Relaxed point defects in SnSi9 (P-1)

Each is one defect in a periodic cell, named by the atoms that it adds and removes. Nearby atoms may have rearranged, and its site needn't be the most stable one. Unless it was free, the lattice is the bulk crystal's, which may come from another functional.

One Sn vacancy (Si54Sn5, charge +2), loosely relaxed in r2SCAN+rVV10:
59
Lattice="-0.0065 8.7546 -5.5479 8.7648 -0.0038 -5.5437 -8.7483 -8.7329 -5.5237" pbc="T T T"
Sn 0.174 0.34 -16.283
Si 1.499 -1.847 -13.207
Si -2.362 0.1 -13.227
Si 3.057 1.777 -13.207
Sn -0.488 -0.967 -11.868
Si 1.386 2.779 -11.853
Si -2.231 -4.339 -11.72
Si -3.954 0.934 -11.701
Si -3.078 -6.074 -10.377
Si 2.173 -4.46 -10.388
Si 4.005 -0.873 -10.382
Si -4.771 -0.85 -10.396
Si -3.074 2.671 -10.376
Si 5.67 2.718 -10.421
Si 2.221 4.44 -10.387
Si -1.389 -2.708 -10.264
Sn 0.51 1.002 -10.273
Si 7.478 6.176 -10.266
Si -1.39 -6.995 -9.017
Si -4.788 -5.215 -8.968
Si 0.449 -3.566 -9.042
Si -8.239 -3.502 -9.015
Si -3.112 -1.733 -8.97
Si -6.504 -0.069 -9.013
Si -4.819 3.517 -9.013
Si 3.946 3.53 -9.017
Si 0.433 5.269 -8.969
Si 5.642 7.036 -9.012
Si 2.374 -0.075 -8.906
Si -1.43 1.898 -8.885
Si 1.452 -1.876 -7.72
Si -2.35 0.102 -7.694
Si 6.406 0.141 -7.683
Si -5.618 -6.954 -7.575
Si -0.413 -5.261 -7.645
Si -3.91 -3.489 -7.577
Si 4.831 -3.496 -7.595
Si 3.143 1.761 -7.643
Si -0.418 3.58 -7.566
Si 8.266 3.594 -7.592
Si 4.813 5.266 -7.636
Si 1.476 6.967 -7.645
Si -7.471 -6.136 -6.338
Sn -0.488 -0.973 -6.339
Si 1.429 2.752 -6.322
Si -2.184 -4.429 -6.234
Si -5.643 -2.693 -6.184
Si 3.097 -2.638 -6.223
Si -3.996 0.921 -6.236
Si 4.805 0.897 -6.151
Si -2.136 4.504 -6.227
Si 3.103 6.137 -6.174
Si 3.957 -0.906 -4.885
Si 2.253 4.386 -4.864
Si -1.359 -2.759 -4.772
Sn 0.512 0.992 -4.752
Si -3.04 -1.767 -3.412
Si -1.435 1.916 -3.384
Si 2.367 -0.024 -3.338

One Sn vacancy (Si54Sn5, charge -2), relaxed in r2SCAN+rVV10:
59
Lattice="-0.0065 8.7546 -5.5479 8.7648 -0.0038 -5.5437 -8.7483 -8.7329 -5.5237" pbc="T T T"
Si -2.378 0.094 -13.263
Si 1.516 -1.856 -13.244
Si 3.043 1.711 -13.247
Sn -0.492 -0.983 -11.908
Si 1.385 2.765 -11.883
Si -2.215 -4.392 -11.748
Si -3.964 0.906 -11.724
Si -3.088 -6.108 -10.374
Si 2.153 -4.542 -10.437
Si -4.79 -0.879 -10.397
Si 4.017 -0.9 -10.374
Si -3.092 2.658 -10.393
Si 5.662 2.721 -10.443
Si 2.181 4.444 -10.383
Si -1.378 -2.742 -10.295
Sn 0.489 0.988 -10.294
Si 7.528 6.326 -10.294
Si -1.347 -7.087 -9.122
Si 0.454 -3.61 -9.062
Si -6.589 -0.081 -9.1
Si -4.8 -5.223 -9.005
Si -8.284 -3.518 -9.014
Si -3.102 -1.748 -9.004
Si -4.831 3.499 -9.018
Si 3.924 3.517 -9.032
Si 5.645 6.978 -9.016
Si 2.357 -0.072 -8.921
Si -1.437 1.914 -8.887
Si 0.451 5.338 -8.939
Si -0.44 -5.322 -7.684
Si 1.448 -1.899 -7.736
Si -2.347 0.088 -7.701
Si -5.634 -6.963 -7.606
Si -3.914 -3.5 -7.59
Si 4.842 -3.485 -7.603
Si 3.114 1.763 -7.619
Si 8.295 3.538 -7.609
Si -0.443 3.625 -7.56
Si 4.809 5.239 -7.616
Si 6.6 0.102 -7.524
Si 1.361 7.105 -7.502
Si -7.519 -6.311 -6.331
Sn -0.478 -0.975 -6.33
Si 1.39 2.757 -6.328
Si -2.171 -4.429 -6.239
Si -5.653 -2.705 -6.18
Si 3.103 -2.642 -6.228
Si -4.005 0.913 -6.246
Si 4.802 0.898 -6.223
Si -2.142 4.556 -6.186
Si 3.099 6.126 -6.245
Si 3.977 -0.891 -4.899
Si 2.224 4.409 -4.873
Si -1.374 -2.75 -4.74
Sn 0.503 0.998 -4.714
Si -3.03 -1.696 -3.373
Si 2.39 -0.077 -3.362
Si -1.505 1.877 -3.38
Sn -0.003 -0.002 -0.008

One Sn vacancy (Si54Sn5, charge +1, atomic moments summing to 0.4 μB), loosely relaxed in r2SCAN+rVV10:
59
Lattice="-0.0065 8.7546 -5.5479 8.7648 -0.0038 -5.5437 -8.7483 -8.7329 -5.5237" pbc="T T T"
Sn 0.142 0.287 -16.261
Si 1.497 -1.86 -13.206
Si -2.375 0.095 -13.217
Si 3.054 1.772 -13.21
Sn -0.493 -0.971 -11.867
Si 1.391 2.774 -11.852
Si -2.227 -4.356 -11.719
Si -3.965 0.932 -11.703
Si -3.077 -6.08 -10.361
Si 2.169 -4.483 -10.394
Si -4.787 -0.861 -10.408
Si 4.009 -0.873 -10.386
Si -3.078 2.67 -10.381
Si 5.683 2.74 -10.43
Si 2.217 4.437 -10.384
Si -1.387 -2.72 -10.263
Sn 0.51 0.996 -10.27
Si 7.51 6.291 -10.282
Si -1.385 -7.016 -9.011
Si -4.802 -5.209 -8.98
Si 0.452 -3.578 -9.039
Si -8.262 -3.503 -9.016
Si -3.118 -1.731 -8.98
Si -6.507 -0.082 -9.011
Si -4.814 3.516 -9.011
Si 3.953 3.527 -9.018
Si 0.454 5.29 -8.975
Si 5.649 7.011 -8.998
Si 2.378 -0.078 -8.904
Si -1.429 1.908 -8.886
Si 1.459 -1.885 -7.716
Si -2.349 0.103 -7.699
Si 6.404 0.147 -7.7
Si -5.626 -6.953 -7.584
Si -0.416 -5.273 -7.64
Si -3.913 -3.49 -7.582
Si 4.839 -3.494 -7.589
Si 3.153 1.758 -7.639
Si -0.414 3.603 -7.573
Si 8.278 3.586 -7.587
Si 4.812 5.257 -7.616
Si 1.401 7.028 -7.612
Si -7.48 -6.191 -6.329
Sn -0.485 -0.965 -6.343
Si 1.428 2.762 -6.328
Si -2.181 -4.424 -6.237
Si -5.646 -2.701 -6.181
Si 3.108 -2.64 -6.218
Si -3.991 0.931 -6.237
Si -2.11 4.548 -6.212
Si 3.086 6.141 -6.213
Si 4.818 0.888 -6.145
Si 3.971 -0.91 -4.87
Si 2.239 4.408 -4.87
Si -1.35 -2.758 -4.773
Sn 0.527 0.994 -4.752
Si -3.037 -1.769 -3.419
Si 2.38 -0.038 -3.351
Si -1.43 1.919 -3.391

One Sn vacancy (Si54Sn5, charge -1, atomic moments summing to 0.4 μB), relaxed in r2SCAN+rVV10:
59
Lattice="-0.0065 8.7546 -5.5479 8.7648 -0.0038 -5.5437 -8.7483 -8.7329 -5.5237" pbc="T T T"
Si -2.382 0.085 -13.258
Si 1.484 -1.865 -13.24
Si 3.039 1.745 -13.231
Sn -0.506 -0.979 -11.892
Si 1.375 2.775 -11.869
Si -2.219 -4.392 -11.741
Si -3.964 0.921 -11.732
Si -3.076 -6.11 -10.369
Si 2.15 -4.526 -10.43
Si -4.796 -0.872 -10.428
Si 4.015 -0.897 -10.377
Si -3.09 2.662 -10.394
Si 5.67 2.717 -10.433
Si 2.188 4.446 -10.377
Si -1.392 -2.739 -10.288
Sn 0.497 0.987 -10.286
Si 7.504 6.304 -10.293
Si -1.342 -7.095 -9.103
Si 0.444 -3.606 -9.057
Si -6.547 -0.085 -9.064
Si -4.796 -5.214 -9.007
Si -8.284 -3.528 -9.024
Si -3.118 -1.736 -8.998
Si -4.827 3.508 -9.021
Si 3.93 3.511 -9.031
Si 5.639 6.97 -9.008
Si 2.361 -0.081 -8.916
Si -1.434 1.917 -8.891
Si 0.451 5.337 -8.943
Si -0.441 -5.321 -7.68
Si 1.445 -1.901 -7.732
Si -2.351 0.097 -7.706
Si -5.627 -6.954 -7.615
Si -3.919 -3.494 -7.593
Si 4.839 -3.492 -7.601
Si 6.56 0.103 -7.556
Si 3.129 1.753 -7.625
Si 8.295 3.544 -7.599
Si -0.432 3.621 -7.565
Si 4.807 5.23 -7.615
Si 1.355 7.111 -7.521
Si -7.493 -6.289 -6.33
Sn -0.486 -0.972 -6.336
Si 1.404 2.755 -6.334
Si 3.087 6.126 -6.252
Si -2.177 -4.43 -6.246
Si -5.659 -2.702 -6.19
Si 3.101 -2.646 -6.228
Si -4.004 0.913 -6.245
Si 4.806 0.889 -6.194
Si -2.14 4.541 -6.193
Si 3.976 -0.905 -4.89
Si 2.23 4.408 -4.881
Si -1.366 -2.759 -4.753
Sn 0.516 0.996 -4.73
Si -3.027 -1.727 -3.39
Si 2.393 -0.068 -3.366
Si -1.475 1.882 -3.382
Sn -0.003 -0.003 -0.01

One Si vacancy (Si53Sn6, charge +2), relaxed in r2SCAN+rVV10:
59
Lattice="-0.0065 8.7546 -5.5479 8.7648 -0.0038 -5.5437 -8.7483 -8.7329 -5.5237" pbc="T T T"
Si 1.453 -1.755 -13.158
Si -2.296 0.081 -13.215
Si 3.153 1.723 -13.16
Si 1.369 2.749 -11.938
Si -2.148 -4.323 -11.784
Si -3.99 0.869 -11.805
Sn -0.343 -0.6 -11.567
Si -4.777 -0.898 -10.461
Si 3.993 -0.885 -10.49
Si -3.121 2.627 -10.539
Si -3.079 -6.05 -10.422
Si 2.273 -4.404 -10.434
Si 5.72 2.637 -10.436
Si 2.204 4.338 -10.39
Si 7.411 5.969 -10.351
Sn 0.528 -7.763 -10.287
Si -1.311 -2.687 -10.264
Sn -1.064 1.604 -9.297
Si 0.522 -3.602 -9.051
Si 3.997 3.503 -9.056
Si 0.479 5.229 -9.057
Si -4.801 -5.24 -9.025
Si -8.301 -3.479 -8.984
Si -3.129 -1.817 -9.048
Si -4.774 3.481 -9.023
Si 5.712 6.957 -9.02
Si -1.452 -6.889 -8.947
Si -6.372 -0.064 -8.934
Si 2.463 -0.136 -8.877
Si -5.632 -6.991 -7.661
Si 1.467 -1.916 -7.716
Si -2.331 -0.063 -7.746
Si 6.441 0.072 -7.739
Si 3.122 1.793 -7.662
Si 1.477 6.901 -7.745
Si -0.493 -5.212 -7.594
Si -3.951 -3.511 -7.64
Si 4.875 -3.541 -7.638
Si -0.29 3.539 -7.645
Si 8.344 3.559 -7.603
Si 4.846 5.243 -7.629
Si -7.342 -6.02 -6.354
Sn -0.474 7.766 -6.367
Sn -0.48 -1.027 -6.331
Si 1.455 2.769 -6.296
Si -2.153 4.301 -6.288
Si 3.105 6.093 -6.262
Si -2.241 -4.364 -6.239
Si -5.648 -2.658 -6.224
Si 3.156 -2.702 -6.247
Si -3.9 0.902 -6.233
Si 4.824 0.864 -6.248
Si 4.021 -0.915 -4.879
Sn 0.52 0.968 -4.781
Si 2.24 4.437 -4.841
Si -1.388 -2.769 -4.749
Si -3.107 -1.755 -3.455
Si 2.381 -0.084 -3.425
Si -1.41 1.875 -3.392

One Si vacancy (Si53Sn6, charge -2), loosely relaxed in r2SCAN+rVV10:
59
Lattice="-0.0065 8.7546 -5.5479 8.7648 -0.0038 -5.5437 -8.7483 -8.7329 -5.5237" pbc="T T T"
Si 1.405 -1.832 -13.252
Si -2.395 0.108 -13.226
Si 3.156 1.783 -13.163
Si 1.405 2.761 -11.874
Si -2.259 -4.387 -11.82
Sn -0.515 -0.917 -11.825
Si -4.025 0.934 -11.727
Si 5.667 2.676 -10.465
Si 2.233 4.467 -10.476
Si -3.122 -6.065 -10.404
Si -4.855 -0.872 -10.431
Si 3.928 -0.785 -10.429
Si -3.153 2.67 -10.368
Sn 0.466 -7.717 -10.281
Si 2.116 -4.191 -10.291
Si -1.486 -2.758 -10.34
Si 7.332 6.062 -10.328
Sn 0.6 1.001 -10.21
Si -8.346 -3.511 -9.062
Si 3.941 3.536 -9.072
Si 0.419 5.195 -9.096
Si -4.859 -5.2 -9.017
Si -3.167 -1.747 -9.028
Si -4.883 3.588 -9
Si 5.604 7.032 -9.035
Si -1.493 -6.857 -8.897
Si 0.242 -3.397 -8.893
Si -6.441 -0.023 -8.915
Si -1.456 1.853 -8.917
Si 2.368 -0.173 -8.732
Si 6.358 0.092 -7.77
Si 1.411 6.903 -7.774
Si -2.15 -0.052 -7.707
Si 3.109 1.813 -7.682
Si 8.281 3.532 -7.661
Si 4.776 5.263 -7.668
Si -5.698 -6.902 -7.573
Si -0.489 -5.205 -7.559
Si -3.983 -3.478 -7.59
Si 4.691 -3.361 -7.623
Si -0.51 3.596 -7.608
Sn 0.113 -1.469 -6.823
Si 1.343 2.733 -6.381
Sn -0.531 7.82 -6.394
Si -7.421 -5.875 -6.26
Si 2.851 -2.427 -6.275
Si -3.859 0.867 -6.264
Si -2.302 4.453 -6.261
Si 3.042 6.102 -6.268
Si -2.25 -4.393 -6.185
Si -5.699 -2.567 -6.195
Si 4.759 0.933 -6.227
Sn 0.472 0.766 -4.988
Si -1.327 -2.675 -4.886
Si 3.932 -0.84 -4.885
Si 2.154 4.38 -4.908
Si -3.109 -1.73 -3.576
Si -1.423 1.817 -3.5
Si 2.315 0.001 -3.383

One Si vacancy (Si53Sn6, charge -4), loosely relaxed in r2SCAN+rVV10:
59
Lattice="-0.0065 8.7546 -5.5479 8.7648 -0.0038 -5.5437 -8.7483 -8.7329 -5.5237" pbc="T T T"
Si 1.412 -1.827 -13.247
Si -2.412 0.093 -13.219
Si 3.114 1.814 -13.133
Si 1.34 2.803 -11.902
Si -2.263 -4.36 -11.774
Sn -0.521 -0.924 -11.828
Si -4.037 0.95 -11.728
Si -3.147 -6.071 -10.393
Si 2.162 -4.304 -10.395
Si -4.797 -0.87 -10.372
Si 3.929 -0.808 -10.41
Si -3.104 2.71 -10.379
Si 5.611 2.685 -10.396
Si 2.163 4.443 -10.417
Sn 0.459 -7.729 -10.279
Si -1.462 -2.726 -10.283
Si 7.317 6.052 -10.312
Sn 0.467 1.082 -10.248
Si 0.337 5.298 -9.136
Si -4.866 -5.192 -8.999
Si -8.354 -3.514 -9.04
Si 0.355 -3.531 -9.043
Si 3.873 3.536 -9.023
Si -4.859 3.567 -9.018
Si 5.579 7.018 -9.014
Si -1.506 -6.859 -8.881
Si -3.073 -1.653 -8.9
Si -6.432 -0.009 -8.902
Si 2.315 -0.02 -8.886
Si -1.53 1.844 -8.815
Si 6.33 0.113 -7.755
Si 1.418 6.919 -7.772
Si -5.716 -6.974 -7.65
Si -0.525 -5.156 -7.586
Si -3.948 -3.453 -7.58
Si 4.78 -3.418 -7.622
Si 3.05 1.813 -7.603
Si -0.487 3.621 -7.621
Si 8.247 3.553 -7.624
Si 4.75 5.26 -7.624
Si -2.042 -0.033 -7.391
Sn 0.855 -1.591 -7.323
Sn -0.554 7.811 -6.393
Si -7.403 -5.948 -6.333
Si 1.247 2.641 -6.303
Si -5.689 -2.583 -6.206
Si 3.041 -2.609 -6.225
Si -3.924 0.906 -6.237
Si 4.73 0.904 -6.203
Si -2.274 4.404 -6.233
Si 3.027 6.119 -6.216
Si -2.195 -4.246 -6.136
Sn 0.094 0.517 -5.131
Si -1.266 -2.321 -5.036
Si 3.898 -0.874 -4.87
Si 2.123 4.341 -4.902
Si -3.09 -1.741 -3.554
Si 2.187 -0.005 -3.496
Si -1.45 1.861 -3.453

One Si vacancy (Si53Sn6, charge +1, atomic moments summing to 0.4 μB), loosely relaxed in r2SCAN+rVV10:
59
Lattice="-0.0065 8.7546 -5.5479 8.7648 -0.0038 -5.5437 -8.7483 -8.7329 -5.5237" pbc="T T T"
Si -2.27 0.091 -13.204
Si 3.165 1.766 -13.181
Si 1.453 -1.725 -13.147
Si 1.366 2.637 -11.903
Si -2.143 -4.312 -11.775
Si -3.975 0.865 -11.796
Sn -0.314 -0.542 -11.509
Si -4.77 -0.904 -10.451
Si 3.962 -0.869 -10.486
Si -3.101 2.627 -10.533
Si -3.072 -6.051 -10.425
Si 2.275 -4.392 -10.434
Si 5.711 2.637 -10.439
Si 2.203 4.318 -10.442
Si 7.409 5.973 -10.35
Sn 0.529 -7.763 -10.285
Si -1.296 -2.654 -10.286
Sn -1.081 1.544 -9.253
Si 0.508 -3.6 -9.053
Si 3.981 3.511 -9.065
Si 0.486 5.2 -9.075
Si -4.801 -5.251 -9.024
Si -8.297 -3.459 -8.976
Si -3.124 -1.839 -9.039
Si -4.753 3.49 -9.043
Si 5.717 6.972 -9.012
Si -1.445 -6.872 -8.935
Si 2.375 -0.115 -8.914
Si -6.357 -0.046 -8.93
Si 1.473 6.88 -7.755
Si -5.63 -7.004 -7.657
Si 1.47 -1.919 -7.72
Si -2.357 -0.08 -7.718
Si 6.435 0.078 -7.744
Si 3.108 1.791 -7.674
Si -0.302 3.524 -7.651
Si -0.442 -5.211 -7.593
Si -3.946 -3.53 -7.635
Si 4.871 -3.525 -7.643
Si 8.347 3.567 -7.603
Si 4.849 5.242 -7.635
Si -7.336 -6.016 -6.351
Sn -0.475 7.766 -6.377
Sn -0.484 -1.046 -6.33
Si 4.817 0.879 -6.253
Si 1.449 2.771 -6.298
Si -2.157 4.306 -6.291
Si 3.109 6.092 -6.263
Si -2.213 -4.381 -6.247
Si -5.643 -2.652 -6.23
Si 3.151 -2.694 -6.241
Si -3.918 0.902 -6.238
Si 4.024 -0.909 -4.886
Sn 0.514 0.961 -4.786
Si 2.239 4.437 -4.838
Si -1.391 -2.78 -4.743
Si -3.118 -1.744 -3.469
Si 2.378 -0.093 -3.425
Si -1.411 1.883 -3.395

One Si vacancy (Si53Sn6, charge -1, atomic moments summing to 0.4 μB), loosely relaxed in r2SCAN+rVV10:
59
Lattice="-0.0065 8.7546 -5.5479 8.7648 -0.0038 -5.5437 -8.7483 -8.7329 -5.5237" pbc="T T T"
Si 1.4 -1.832 -13.235
Si -2.397 0.104 -13.214
Si 3.132 1.781 -13.154
Si -2.251 -4.384 -11.81
Sn -0.517 -0.913 -11.811
Si 1.402 2.744 -11.847
Si -4.044 0.922 -11.737
Si 5.682 2.682 -10.465
Si 2.239 4.52 -10.548
Si -3.113 -6.05 -10.388
Si -4.886 -0.876 -10.442
Si 3.932 -0.831 -10.394
Si -3.173 2.656 -10.373
Sn 0.462 -7.725 -10.273
Si 2.109 -4.187 -10.255
Si -1.501 -2.742 -10.322
Si 7.354 6.058 -10.322
Sn 0.599 0.969 -10.157
Si -8.336 -3.512 -9.051
Si 3.935 3.565 -9.114
Si 0.443 5.206 -9.131
Si -4.868 -5.203 -9.016
Si -3.215 -1.753 -9.035
Si -4.878 3.577 -8.989
Si 5.624 7.023 -9.031
Si -1.494 -6.866 -8.894
Si -6.451 -0.029 -8.906
Si -1.476 1.857 -8.92
Si 0.212 -3.404 -8.841
Si 2.413 -0.183 -8.659
Si 6.388 0.094 -7.771
Si 1.418 6.902 -7.792
Si 4.8 -3.401 -7.65
Si -2.286 -0.013 -7.724
Si 3.136 1.837 -7.669
Si 8.29 3.53 -7.656
Si 4.784 5.263 -7.662
Si -5.713 -6.905 -7.58
Si -4.005 -3.484 -7.584
Si -0.483 3.595 -7.637
Si -0.502 -5.234 -7.526
Sn -0.139 -1.38 -6.865
Si 3.007 -2.388 -6.393
Si 1.356 2.741 -6.397
Sn -0.514 7.81 -6.397
Si -2.242 4.437 -6.26
Si 3.036 6.095 -6.282
Si -7.427 -5.875 -6.24
Si -2.278 -4.414 -6.189
Si -5.716 -2.583 -6.177
Si -3.923 0.883 -6.217
Si 4.801 0.959 -6.228
Sn 0.495 0.772 -5.014
Si -1.329 -2.705 -4.901
Si 3.981 -0.828 -4.906
Si 2.154 4.382 -4.906
Si -3.068 -1.729 -3.575
Si -1.407 1.812 -3.507
Si 2.334 -0.015 -3.411

One Si vacancy (Si53Sn6, charge -3, atomic moments summing to 0.4 μB), relaxed in r2SCAN+rVV10:
59
Lattice="-0.0065 8.7546 -5.5479 8.7648 -0.0038 -5.5437 -8.7483 -8.7329 -5.5237" pbc="T T T"
Si 1.4 -1.841 -13.264
Si -2.394 0.124 -13.216
Si 3.073 1.819 -13.149
Si 1.333 2.834 -11.898
Si -2.252 -4.371 -11.779
Sn -0.515 -0.915 -11.841
Si -4.042 0.965 -11.753
Si -3.144 -6.056 -10.38
Si 2.15 -4.289 -10.402
Si -4.811 -0.852 -10.378
Si 3.944 -0.814 -10.445
Si 5.61 2.675 -10.391
Si -3.13 2.77 -10.415
Si 2.174 4.445 -10.394
Sn 0.442 -7.718 -10.276
Si -1.468 -2.704 -10.297
Sn 0.461 1.095 -10.268
Si 7.324 6.041 -10.304
Si 0.386 5.266 -9.055
Si -4.871 -5.196 -8.994
Si -8.354 -3.544 -9.049
Si 0.346 -3.487 -9.04
Si 3.892 3.548 -9.009
Si -4.881 3.572 -9.022
Si 5.609 7.034 -8.998
Si -1.498 -6.816 -8.87
Si -3.095 -1.631 -8.92
Si -6.455 -0.013 -8.91
Si 2.365 0.045 -8.947
Si -1.545 1.898 -8.88
Si -5.735 -6.986 -7.666
Si 6.318 0.116 -7.719
Si 8.246 3.509 -7.654
Si 1.44 6.913 -7.726
Si -0.52 -5.101 -7.568
Si 4.794 -3.465 -7.605
Si -3.961 -3.424 -7.592
Si 3.073 1.828 -7.596
Si -0.486 3.583 -7.593
Si 4.768 5.274 -7.616
Si -2.164 0.088 -7.498
Sn 1.096 -1.576 -7.407
Sn -0.555 7.805 -6.379
Si -7.415 -5.952 -6.338
Si 1.222 2.532 -6.297
Si -2.188 -4.153 -6.152
Si -5.704 -2.58 -6.219
Si 3.119 -2.63 -6.182
Si -3.972 0.941 -6.25
Si 4.734 0.913 -6.176
Si -2.257 4.385 -6.221
Si 3.038 6.09 -6.2
Sn 0.021 0.264 -5.225
Si 2.109 4.282 -4.903
Si -1.283 -2.345 -4.804
Si 3.926 -0.873 -4.84
Si -3.15 -1.73 -3.481
Si 2.168 -0.046 -3.506
Si -1.452 1.786 -3.497

One interstitial Sn atom (Si54Sn7, charge +2), loosely relaxed in r2SCAN+rVV10:
61
Lattice="-0.0065 8.7546 -5.5479 8.7648 -0.0038 -5.5437 -8.7483 -8.7329 -5.5237" pbc="T T T"
Si 1.421 -1.894 -13.258
Si -2.401 0.063 -13.236
Si 3.171 1.729 -13.191
Sn -0.554 -1.052 -11.917
Si 1.443 2.727 -11.897
Si -2.226 -4.4 -11.723
Si -4.004 0.888 -11.747
Si -3.19 2.692 -10.467
Si -3.108 -6.103 -10.37
Si 2.191 -4.387 -10.401
Si -4.808 -0.878 -10.407
Si 3.941 -0.94 -10.379
Sn 0.654 0.808 -10.358
Si 5.669 2.625 -10.375
Si -0.528 3.491 -10.427
Si 2.24 4.382 -10.371
Si -1.406 -2.768 -10.254
Si 7.345 6.002 -10.252
Sn 0.493 -7.766 -10.246
Si -4.854 -5.289 -9.008
Si -8.328 -3.578 -9.026
Si 0.449 -3.56 -9.031
Si -3.182 -1.841 -9.02
Si -4.844 3.532 -9.006
Si 3.955 3.477 -8.983
Si 5.602 6.961 -8.995
Si -1.476 -6.906 -8.886
Si -6.421 -0.085 -8.899
Si 0.495 5.26 -8.949
Si 2.419 -0.119 -8.822
Sn -1.478 1.67 -8.75
Si -4.084 -3.524 -7.652
Si 1.44 -1.91 -7.678
Si 6.383 0.045 -7.681
Si -5.67 -6.983 -7.586
Si -0.454 -5.216 -7.601
Si 4.811 -3.525 -7.572
Si 3.13 1.752 -7.575
Si 8.286 3.537 -7.566
Si 4.801 5.228 -7.586
Si 1.468 6.958 -7.635
Si -2.522 -0.232 -7.49
Si -0.39 3.649 -7.456
Si -7.396 -6.019 -6.31
Si -2.304 -4.312 -6.274
Sn -0.463 -1.027 -6.268
Si 1.419 2.73 -6.29
Sn -0.538 7.759 -6.306
Si 3.094 -2.663 -6.194
Si -5.725 -2.649 -6.192
Si 4.79 0.866 -6.163
Si -2.247 4.374 -6.166
Si 3.094 6.084 -6.197
Si -4.031 0.871 -6.102
Si 3.948 -0.91 -4.86
Si 2.199 4.377 -4.851
Si -1.401 -2.745 -4.662
Sn 0.475 0.99 -4.702
Si -3.152 -1.776 -3.419
Si 2.352 -0.066 -3.359
Si -1.476 1.851 -3.329

One interstitial Sn atom (Si54Sn7, charge +4), loosely relaxed in r2SCAN+rVV10:
61
Lattice="-0.0065 8.7546 -5.5479 8.7648 -0.0038 -5.5437 -8.7483 -8.7329 -5.5237" pbc="T T T"
Si -2.367 0.087 -13.432
Si 1.414 -1.846 -13.261
Si 3.149 1.779 -13.142
Sn -0.542 -0.925 -11.851
Si 1.399 2.764 -11.881
Si -2.325 -4.299 -11.726
Si -3.164 0.569 -11.364
Sn -5.516 1.699 -10.968
Si 2.199 -4.33 -10.472
Si -3.114 -6.072 -10.413
Si 3.974 -0.879 -10.43
Si 5.62 2.683 -10.437
Si 2.218 4.4 -10.423
Sn 0.4 -7.773 -10.311
Si -1.366 -2.745 -10.28
Si -4.622 -1.013 -10.309
Sn 0.555 1.01 -10.266
Si -2.837 2.686 -10.257
Si 7.336 6.054 -10.342
Si -4.821 -5.142 -9.065
Si -8.35 -3.474 -9.079
Si 5.58 6.956 -9.072
Si 0.468 -3.551 -9.033
Si -4.752 3.523 -9
Si 3.919 3.518 -9.035
Si 0.47 5.179 -9.028
Si -1.459 -6.767 -8.889
Si -6.356 -0.057 -8.897
Si 2.4 -0.054 -8.911
Si -2.973 -1.839 -8.831
Si -1.29 1.859 -8.743
Si -6.133 -6.801 -8.05
Si 1.49 -1.857 -7.743
Si 6.351 0.104 -7.744
Si 8.053 3.698 -7.699
Si 1.413 6.886 -7.71
Si 4.856 -3.451 -7.601
Si -2.287 0.079 -7.606
Si 3.121 1.794 -7.627
Si 4.746 5.269 -7.643
Si -0.417 -5.15 -7.55
Si -3.93 -3.554 -7.512
Si -0.396 3.609 -7.498
Si -7.679 -5.856 -6.443
Sn -0.387 -0.988 -6.265
Si 1.451 2.809 -6.32
Si 3.093 6.167 -6.259
Si -2.148 -4.361 -6.154
Si 3.089 -2.666 -6.249
Si -5.671 -2.6 -6.234
Si -3.95 0.899 -6.181
Si 4.777 0.919 -6.222
Si -2.223 4.381 -6.219
Si 3.961 -0.892 -4.973
Si 2.213 4.498 -4.892
Si -1.349 -2.713 -4.684
Sn 0.52 1.125 -4.686
Si -3.119 -1.738 -3.488
Si 2.386 -0.178 -3.402
Si -1.53 1.903 -3.4
Sn -0.562 -0.978 -0.882

One interstitial Sn atom (Si54Sn7, charge -2), loosely relaxed in r2SCAN+rVV10:
61
Lattice="-0.0065 8.7546 -5.5479 8.7648 -0.0038 -5.5437 -8.7483 -8.7329 -5.5237" pbc="T T T"
Si -2.345 0.034 -13.314
Si 1.501 -1.903 -13.213
Si 3.071 1.682 -13.196
Si 1.391 2.772 -11.951
Sn -0.484 -0.98 -11.9
Si -2.223 -4.361 -11.775
Si -3.941 0.838 -11.813
Si 2.079 -4.47 -10.563
Si -3.013 2.545 -10.518
Si 5.62 2.658 -10.462
Si 2.213 4.381 -10.452
Si -3.092 -6.069 -10.4
Si -4.821 -0.893 -10.445
Si 4.003 -0.868 -10.425
Sn 0.499 -7.767 -10.287
Si -1.415 -2.722 -10.295
Sn 0.536 0.996 -10.322
Si 7.464 5.998 -10.258
Si -4.998 3.011 -9.421
Si 0.44 -3.567 -9.093
Si 3.933 3.516 -9.055
Si 0.454 5.201 -9.081
Si 5.653 6.963 -9.083
Si -4.817 -5.227 -9.011
Si -8.236 -3.52 -8.995
Si -3.153 -1.75 -9.021
Si -1.452 -6.872 -8.922
Si -6.434 -0.122 -8.917
Si 2.39 -0.031 -8.933
Si -1.432 1.844 -8.938
Sn 3.824 -3.428 -8.621
Si 1.495 -1.88 -7.774
Si 1.446 6.893 -7.753
Si -2.398 0.078 -7.735
Si 6.448 0.171 -7.701
Si 8.24 3.577 -7.672
Si 4.81 5.251 -7.655
Si -5.65 -6.949 -7.591
Si -0.465 -5.176 -7.613
Si -3.957 -3.493 -7.596
Si 3.126 1.787 -7.627
Si -0.438 3.544 -7.619
Si 5.431 -2.566 -6.73
Si -7.499 -6.05 -6.453
Sn -0.506 -0.98 -6.39
Sn -0.494 7.757 -6.36
Si 1.388 2.72 -6.348
Si 3.077 6.089 -6.266
Si -2.221 -4.379 -6.225
Si -5.644 -2.674 -6.154
Si -3.998 0.922 -6.249
Si 4.793 0.926 -6.205
Si -2.098 4.348 -6.158
Si 3.054 -2.556 -6.128
Si 2.21 4.373 -4.893
Si -1.389 -2.743 -4.753
Si 3.949 -0.814 -4.839
Sn 0.451 0.979 -4.743
Si -3.015 -1.644 -3.473
Si 2.342 -0.014 -3.351
Si -1.509 1.947 -3.421
